Relaxed point defects in Cd4B6O13 (I-43m)

Each is one defect in a periodic cell, named by the atoms that it adds and removes. Nearby atoms may have rearranged, and its site needn't be the most stable one. Unless it was free, the lattice is the bulk crystal's, which may come from another functional.

B in place of one O atom (B25Cd16O51, charge -1, atomic moments summing to 1.3 μB), relaxed in r2SCAN:
92
Lattice="-7.8064 -7.8064 0 -7.8064 0 -7.8064 0 -7.8064 -7.8064" pbc="T T T"
Cd -9.146 -8.975 -14.45
Cd -14.278 -14.449 -14.449
Cd -10.478 -12.955 -12.954
Cd -12.947 -10.472 -12.952
O -8.987 -8.99 -12.219
O -6.626 -6.628 -12.218
O -11.709 -11.713 -11.712
B -7.831 -9.762 -11.728
B -9.753 -7.825 -11.735
B -5.862 -7.794 -11.736
B -7.784 -5.857 -11.728
O -6.698 -8.926 -11.271
O -8.917 -6.695 -11.27
O -10.528 -8.277 -10.57
O -5.089 -7.342 -10.571
Cd -12.947 -12.953 -10.471
Cd -10.478 -10.47 -10.47
O -8.286 -10.539 -10.538
O -7.329 -5.077 -10.541
B -7.831 -11.729 -9.76
B -11.67 -7.815 -9.767
B -3.947 -7.806 -9.768
B -7.784 -3.89 -9.761
Cd -6.605 -9.075 -9.074
Cd -9.011 -6.548 -9.072
Cd -9.146 -14.452 -8.973
O -8.987 -12.22 -8.988
Cd -14.28 -8.975 -8.974
O -12.101 -8.992 -8.99
O -3.516 -6.633 -8.986
O -6.627 -3.4 -8.989
O -6.698 -11.272 -8.925
O -4.41 -8.945 -8.944
O -11.206 -6.678 -8.94
O -8.916 -4.349 -8.922
O -10.528 -10.572 -8.276
O -5.088 -5.047 -8.276
B -9.754 -11.736 -7.824
B -5.862 -11.736 -7.793
B -11.67 -9.768 -7.814
B -3.947 -9.769 -7.805
O -7.806 -7.811 -7.81
B -11.669 -5.851 -7.803
B -3.947 -5.85 -7.812
B -9.753 -3.884 -7.793
B -5.863 -3.883 -7.824
O -5.088 -10.572 -7.341
O -10.527 -5.048 -7.341
O -2.803 -5.037 -7.336
O -5.007 -2.774 -7.336
O -8.917 -11.271 -6.694
O -11.206 -8.941 -6.677
O -4.41 -6.675 -6.674
O -6.698 -4.349 -6.693
O -6.626 -12.219 -6.627
O -3.517 -8.987 -6.631
O -12.1 -6.628 -6.627
O -8.985 -3.399 -6.63
Cd -9.01 -9.072 -6.546
Cd -6.605 -6.547 -6.545
B -7.784 -11.729 -5.856
B -7.831 -3.891 -5.857
B -11.668 -7.805 -5.85
B -3.947 -7.813 -5.849
Cd -2.655 -5.153 -5.151
Cd -5.156 -2.66 -5.151
O -7.329 -10.542 -5.076
O -8.287 -5.081 -5.08
O -5.089 -8.277 -5.046
O -10.527 -7.343 -5.047
O -2.804 -7.338 -5.035
O -0.477 -5.008 -5.006
O -7.332 -2.805 -5.008
O -5.004 -0.476 -5.035
O -8.915 -8.923 -4.348
O -6.698 -6.695 -4.347
B -7.784 -9.762 -3.888
B -9.753 -7.794 -3.883
B -5.863 -7.825 -3.881
B -7.831 -5.859 -3.89
O -3.904 -3.906 -3.905
O -6.627 -8.991 -3.398
O -8.986 -6.631 -3.397
O -5.007 -7.337 -2.773
O -7.332 -5.009 -2.804
O -0.476 -2.805 -2.803
O -2.804 -0.475 -2.776
Cd -5.155 -5.152 -2.659
Cd -2.654 -2.66 -2.658
O -5.004 -5.036 -0.475
O -2.804 -2.778 -0.473
B -0.001 -0.001 0

B in place of one O atom (B25Cd16O51, charge -3), loosely relaxed in r2SCAN:
92
Lattice="-7.8064 -7.8064 0 -7.8064 0 -7.8064 0 -7.8064 -7.8064" pbc="T T T"
Cd -14.415 -14.445 -14.452
Cd -8.999 -9.009 -14.422
Cd -10.471 -12.955 -12.953
Cd -12.953 -10.473 -12.952
O -9.031 -9.035 -12.163
O -6.588 -6.592 -12.175
O -11.706 -11.713 -11.714
B -7.841 -9.761 -11.713
B -9.758 -7.844 -11.716
B -5.857 -7.777 -11.719
B -7.773 -5.86 -11.721
O -6.71 -8.907 -11.275
O -8.902 -6.715 -11.274
Cd -12.954 -12.953 -10.473
Cd -10.47 -10.47 -10.47
O -8.266 -10.513 -10.514
O -10.518 -8.269 -10.52
O -5.098 -7.35 -10.525
O -7.347 -5.094 -10.525
B -7.841 -11.711 -9.76
B -11.708 -7.84 -9.759
B -3.905 -7.777 -9.76
B -7.774 -3.9 -9.758
Cd -6.555 -9.066 -9.069
Cd -9.054 -6.554 -9.07
Cd -9 -14.415 -9
O -9.03 -12.16 -9.032
Cd -14.415 -8.978 -8.969
O -12.16 -9.026 -9.025
O -3.461 -6.589 -9.029
O -6.589 -3.446 -9.025
O -6.709 -11.272 -8.908
O -4.35 -8.909 -8.907
O -11.26 -6.711 -8.907
O -8.902 -4.351 -8.903
O -10.52 -10.522 -8.269
O -5.098 -5.095 -8.27
B -9.759 -11.714 -7.842
B -5.857 -11.717 -7.776
B -11.707 -9.76 -7.839
B -3.906 -9.762 -7.775
O -7.805 -7.81 -7.808
B -0.038 -7.807 -7.804
B -11.707 -5.859 -7.778
B -3.906 -5.858 -7.842
B -9.758 -3.906 -7.775
B -5.857 -3.903 -7.842
O -5.096 -10.526 -7.348
O -10.521 -5.097 -7.347
O -2.826 -4.986 -7.344
O -4.984 -2.823 -7.34
O -8.904 -11.271 -6.713
O -11.26 -8.909 -6.71
O -4.351 -6.71 -6.709
O -6.708 -4.349 -6.71
O -6.59 -12.172 -6.592
O -3.46 -9.03 -6.588
O -12.159 -6.595 -6.593
O -9.028 -3.459 -6.586
Cd -9.055 -9.067 -6.548
Cd -6.555 -6.555 -6.549
B -7.774 -11.719 -5.858
B -11.707 -7.78 -5.858
B -3.906 -7.843 -5.857
B -7.84 -3.909 -5.857
Cd -2.645 -5.169 -5.168
Cd -5.167 -2.648 -5.165
O -7.347 -10.525 -5.091
O -5.1 -8.27 -5.093
O -10.519 -7.349 -5.095
O -8.267 -5.107 -5.104
O -2.827 -7.345 -4.985
O -0.469 -4.991 -4.992
O -7.342 -2.836 -4.978
O -4.983 -0.473 -4.989
O -8.9 -8.902 -4.344
O -6.71 -6.712 -4.343
B -7.773 -9.759 -3.895
B -9.758 -7.775 -3.901
B -5.858 -7.843 -3.898
B -7.842 -5.858 -3.905
O -3.903 -3.906 -3.905
O -9.031 -6.585 -3.454
O -6.587 -9.027 -3.44
O -4.984 -7.341 -2.821
O -7.343 -4.978 -2.833
O -0.469 -2.821 -2.818
O -2.826 -0.468 -2.825
Cd -5.167 -5.165 -2.647
Cd -2.644 -2.644 -2.642
O -4.983 -4.99 -0.472
O -2.825 -2.828 -0.467

B in place of one O atom (B25Cd16O51, charge +2, atomic moments summing to 0.8 μB), loosely relaxed in r2SCAN:
92
Lattice="-7.8064 -7.8064 0 -7.8064 0 -7.8064 0 -7.8064 -7.8064" pbc="T T T"
O -7.795 -7.8 -15.519
Cd -14.365 -14.366 -14.279
Cd -9.037 -9.037 -14.273
Cd -10.471 -12.963 -12.942
Cd -12.963 -10.477 -12.94
O -8.364 -8.342 -11.876
B -7.41 -7.406 -11.898
O -11.72 -11.724 -11.711
B -5.675 -8.102 -11.668
B -8.106 -5.671 -11.661
B -7.495 -9.96 -11.617
B -9.939 -7.503 -11.621
O -6.244 -9.388 -11.158
O -9.391 -6.235 -11.155
O -8.251 -10.578 -10.619
O -10.573 -8.248 -10.62
O -5.012 -7.372 -10.646
O -7.375 -5.002 -10.645
Cd -12.973 -12.969 -10.486
Cd -10.484 -10.483 -10.502
B -11.751 -7.806 -9.751
B -3.857 -7.81 -9.755
B -7.812 -3.853 -9.751
B -7.806 -11.757 -9.748
Cd -9.022 -14.413 -9.052
Cd -14.407 -9.019 -9.052
O -8.976 -12.205 -9.013
O -12.194 -8.981 -9.019
O -3.425 -6.635 -8.998
O -6.633 -3.425 -8.998
O -6.707 -11.268 -8.916
Cd -6.519 -9.094 -8.907
O -4.349 -8.913 -8.931
O -11.265 -6.708 -8.914
Cd -9.094 -6.521 -8.905
O -8.909 -4.353 -8.923
O -10.535 -10.538 -8.331
O -5.091 -5.09 -8.29
B -9.749 -11.695 -7.865
B -11.691 -9.75 -7.866
B -5.857 -11.726 -7.796
B -3.893 -9.772 -7.818
O -7.786 -7.781 -7.819
B -11.726 -5.859 -7.796
B -3.899 -5.856 -7.848
B -9.773 -3.893 -7.817
B -5.855 -3.897 -7.849
O -2.777 -5.013 -7.394
O -5.009 -2.778 -7.392
O -5.07 -10.552 -7.348
O -10.552 -5.072 -7.349
O -8.916 -11.219 -6.738
O -3.406 -8.987 -6.661
O -11.216 -8.916 -6.741
O -4.325 -6.67 -6.673
O -6.671 -4.324 -6.675
O -8.989 -3.406 -6.658
O -6.64 -12.198 -6.625
Cd -9.033 -9.033 -6.568
O -12.197 -6.642 -6.624
Cd -6.527 -6.527 -6.586
B -7.813 -11.677 -5.887
B -11.675 -7.816 -5.888
B -3.898 -7.84 -5.883
B -7.841 -3.899 -5.885
Cd -2.776 -5.099 -5.254
Cd -5.092 -2.782 -5.254
O -2.662 -7.402 -5.118
O -0.523 -5.043 -5.114
O -7.398 -2.665 -5.115
O -5.03 -0.535 -5.108
O -7.346 -10.575 -5.043
O -5.006 -8.277 -5.039
O -10.568 -7.347 -5.049
O -8.271 -5.011 -5.043
O -8.94 -8.94 -4.394
O -6.659 -6.66 -4.406
B -7.808 -9.74 -3.907
B -9.739 -7.806 -3.91
B -5.851 -7.795 -3.914
B -7.794 -5.853 -3.914
O -3.906 -3.911 -3.91
O -6.655 -8.94 -3.444
O -8.938 -6.657 -3.441
O -5.05 -7.31 -2.769
O -7.307 -5.05 -2.769
O -2.727 -0.477 -2.751
Cd -2.669 -2.666 -2.693
O -0.48 -2.72 -2.745
Cd -5.123 -5.125 -2.645
O -5.049 -5.05 -0.46
O -2.789 -2.789 -0.501

B in place of one O atom (B25Cd16O51, charge +4, atomic moments summing to 0.6 μB), loosely relaxed in r2SCAN:
92
Lattice="-7.8064 -7.8064 0 -7.8064 0 -7.8064 0 -7.8064 -7.8064" pbc="T T T"
O -15.544 -15.547 -15.565
Cd -9.091 -9.092 -14.726
Cd -14.405 -14.406 -14.147
Cd -10.47 -12.963 -12.999
Cd -12.963 -10.474 -12.995
O -8.832 -8.831 -12.178
B -7.788 -7.791 -11.886
O -11.695 -11.701 -11.788
B -8.11 -10.123 -11.803
B -10.123 -8.112 -11.804
B -5.413 -7.963 -11.607
B -7.954 -5.413 -11.602
O -6.7 -8.44 -11.27
O -8.42 -6.701 -11.26
O -4.801 -7.229 -10.66
O -7.225 -4.791 -10.658
O -8.356 -10.537 -10.566
O -10.537 -8.355 -10.566
Cd -12.852 -12.855 -10.418
Cd -10.659 -10.66 -10.3
B -7.83 -11.763 -9.731
B -11.764 -7.83 -9.732
B -3.743 -7.772 -9.701
B -7.771 -3.739 -9.7
Cd -8.95 -14.374 -9.06
Cd -14.37 -8.946 -9.063
O -8.988 -12.177 -8.968
O -6.715 -11.247 -8.951
Cd -6.545 -9.08 -8.955
O -12.173 -8.992 -8.972
O -4.365 -8.916 -8.999
O -11.247 -6.716 -8.951
O -8.914 -4.369 -8.998
O -3.349 -6.647 -8.891
Cd -9.08 -6.55 -8.949
O -6.651 -3.345 -8.885
O -5.005 -5.002 -8.288
O -10.539 -10.541 -8.222
B -3.926 -9.776 -7.852
B -9.775 -3.927 -7.854
B -9.735 -11.692 -7.775
B -5.872 -11.744 -7.808
B -11.69 -9.735 -7.775
O -7.778 -7.782 -7.846
B -11.745 -5.873 -7.81
B -3.864 -5.826 -7.795
B -5.826 -3.861 -7.794
O -5.078 -10.561 -7.392
O -10.56 -5.08 -7.397
O -2.736 -5.016 -7.302
O -5.013 -2.735 -7.298
O -8.909 -11.194 -6.68
O -11.189 -8.904 -6.686
O -3.444 -8.939 -6.712
O -8.939 -3.447 -6.713
O -6.666 -12.2 -6.628
Cd -8.995 -8.999 -6.567
O -12.198 -6.664 -6.627
Cd -6.568 -6.569 -6.573
O -4.358 -6.618 -6.65
O -6.617 -4.358 -6.648
B -7.794 -11.617 -5.879
B -11.615 -7.795 -5.881
B -3.988 -7.822 -5.937
B -7.822 -3.987 -5.936
Cd -2.788 -5.151 -5.186
Cd -5.152 -2.797 -5.183
O -5.09 -8.284 -5.12
O -8.28 -5.092 -5.12
O -7.325 -10.554 -5.015
O -2.817 -7.4 -5.014
O -10.552 -7.325 -5.017
O -0.507 -4.987 -5.022
O -7.401 -2.816 -5.015
O -4.982 -0.516 -5.023
O -8.92 -8.918 -4.39
O -6.621 -6.62 -4.373
B -7.788 -9.696 -3.89
B -9.697 -7.786 -3.891
B -5.853 -7.795 -3.937
B -7.795 -5.853 -3.935
O -3.905 -3.912 -3.87
O -6.638 -8.913 -3.441
O -8.913 -6.639 -3.437
O -4.985 -7.344 -2.816
O -7.343 -4.984 -2.815
Cd -2.647 -2.648 -2.704
O -0.46 -2.634 -2.693
O -2.64 -0.46 -2.697
Cd -5.168 -5.168 -2.65
O -5.072 -5.071 -0.469
O -2.768 -2.768 -0.499

B in place of one O atom (B25Cd16O51, charge -2, atomic moments summing to 0.6 μB), relaxed in r2SCAN:
92
Lattice="-7.8064 -7.8064 0 -7.8064 0 -7.8064 0 -7.8064 -7.8064" pbc="T T T"
Cd -9.094 -8.887 -14.484
Cd -14.385 -14.412 -14.359
Cd -12.955 -10.472 -12.952
Cd -10.484 -12.952 -12.95
O -8.999 -9.001 -12.209
O -6.594 -6.599 -12.148
O -11.72 -11.713 -11.712
B -7.839 -9.761 -11.724
B -9.754 -7.835 -11.727
B -5.856 -7.789 -11.707
B -7.78 -5.856 -11.703
O -6.708 -8.918 -11.258
O -8.914 -6.702 -11.267
Cd -12.955 -12.955 -10.472
Cd -10.483 -10.473 -10.473
O -8.289 -10.543 -10.532
O -10.519 -8.273 -10.547
O -5.089 -7.351 -10.531
O -7.348 -5.093 -10.514
B -7.84 -11.739 -9.757
B -11.697 -7.837 -9.765
B -3.927 -7.797 -9.759
B -7.779 -3.899 -9.757
Cd -6.586 -9.075 -9.062
Cd -14.384 -9.013 -9.062
Cd -9.051 -6.543 -9.064
O -8.996 -12.236 -8.998
O -12.134 -9.026 -9.025
O -3.479 -6.618 -9
O -6.6 -3.439 -9.014
Cd -9.095 -14.537 -8.939
O -6.71 -11.271 -8.913
O -4.385 -8.928 -8.924
O -11.246 -6.703 -8.913
O -8.912 -4.34 -8.912
O -10.517 -10.557 -8.275
O -5.093 -5.079 -8.272
B -9.753 -11.742 -7.837
B -5.858 -11.723 -7.785
B -11.697 -9.768 -7.837
B -3.927 -9.763 -7.793
B -15.476 -7.809 -7.806
O -7.817 -7.811 -7.809
B -11.697 -5.852 -7.78
B -3.928 -5.856 -7.824
B -9.753 -3.878 -7.78
B -5.858 -3.897 -7.833
O -5.092 -10.541 -7.346
O -10.518 -5.062 -7.341
O -2.815 -5.02 -7.334
O -4.992 -2.809 -7.339
O -8.913 -11.281 -6.705
O -11.245 -8.917 -6.704
O -4.385 -6.692 -6.694
O -6.71 -4.349 -6.704
O -6.599 -12.18 -6.603
Cd -9.051 -9.077 -6.554
O -3.479 -9.001 -6.617
O -12.134 -6.594 -6.592
Cd -6.587 -6.545 -6.555
O -8.995 -3.383 -6.62
B -7.779 -11.72 -5.859
B -11.696 -7.783 -5.852
B -3.928 -7.823 -5.858
B -7.84 -3.881 -5.861
Cd -2.64 -5.156 -5.155
Cd -5.155 -2.649 -5.163
O -7.348 -10.526 -5.103
O -5.091 -8.27 -5.087
O -10.52 -7.345 -5.068
O -8.29 -5.077 -5.086
O -2.813 -7.337 -5.014
O -0.462 -4.995 -4.988
O -7.329 -2.808 -4.998
O -4.99 -0.472 -4.995
O -8.913 -8.916 -4.351
O -6.708 -6.702 -4.359
B -7.78 -9.763 -3.913
B -9.754 -7.785 -3.89
B -5.857 -7.831 -3.91
B -7.839 -5.859 -3.894
O -3.902 -3.907 -3.905
O -6.595 -9.02 -3.468
O -8.998 -6.619 -3.408
O -4.992 -7.343 -2.815
O -7.329 -5.005 -2.813
O -0.462 -2.818 -2.823
O -2.812 -0.476 -2.796
Cd -2.64 -2.657 -2.656
Cd -5.155 -5.165 -2.649
O -4.99 -5.002 -0.472
O -2.814 -2.793 -0.476
